Relaxed point defects in Zr3N (R-3c)

Each is one defect in a periodic cell, named by the atoms that it adds and removes. Nearby atoms may have rearranged, and its site needn't be the most stable one. Unless it was free, the lattice is the bulk crystal's, which may come from another functional.

One N vacancy (N11Zr36), relaxed in r2SCAN:
47
Lattice="2.836 8.1868 -5.2393 8.5079 1.6374 5.2393 8.5079 -1.6374 -5.2393" pbc="T T T"
N 8.515 4.915 -7.866
Zr 10.479 1.629 -6.551
Zr 7.516 3.359 -6.551
Zr 7.655 6.555 -6.55
Zr 10.354 4.836 -6.55
Zr 13.331 6.546 -6.545
N 5.672 3.275 -5.239
N 11.352 3.286 -5.245
N 8.521 8.179 -5.235
Zr 9.44 0.039 -3.931
Zr 6.666 1.696 -3.935
Zr 12.337 1.72 -3.929
Zr 3.828 3.19 -3.927
Zr 9.507 3.191 -3.939
Zr 15.172 3.205 -3.926
Zr 6.522 4.905 -3.936
Zr 12.206 4.92 -3.928
Zr 3.825 6.544 -3.931
Zr 9.496 6.627 -3.928
Zr 15.169 6.638 -3.931
Zr 6.65 8.114 -3.927
Zr 12.323 8.107 -3.933
Zr 17.937 8.153 -3.934
N 2.828 1.634 -2.612
N 8.506 1.634 -2.627
N 14.185 1.638 -2.612
N 5.667 6.549 -2.627
N 11.346 6.552 -2.612
Zr 1.915 0.034 -1.305
Zr 7.529 0.079 -1.306
Zr 13.202 0.073 -1.312
Zr 4.683 1.549 -1.309
Zr 10.356 1.56 -1.311
Zr 16.027 1.643 -1.308
Zr 7.646 3.267 -1.311
Zr 13.33 3.282 -1.303
Zr 4.68 4.982 -1.314
Zr 10.345 4.995 -1.3
Zr 7.515 6.467 -1.31
Zr 13.186 6.491 -1.304
Zr 10.412 8.147 -1.308
N 11.331 0.007 -0.004
N 8.5 4.901 0.006
Zr 6.521 1.641 1.306
Zr 12.197 1.632 1.311
Zr 9.498 3.351 1.311
Zr 9.373 6.557 1.312
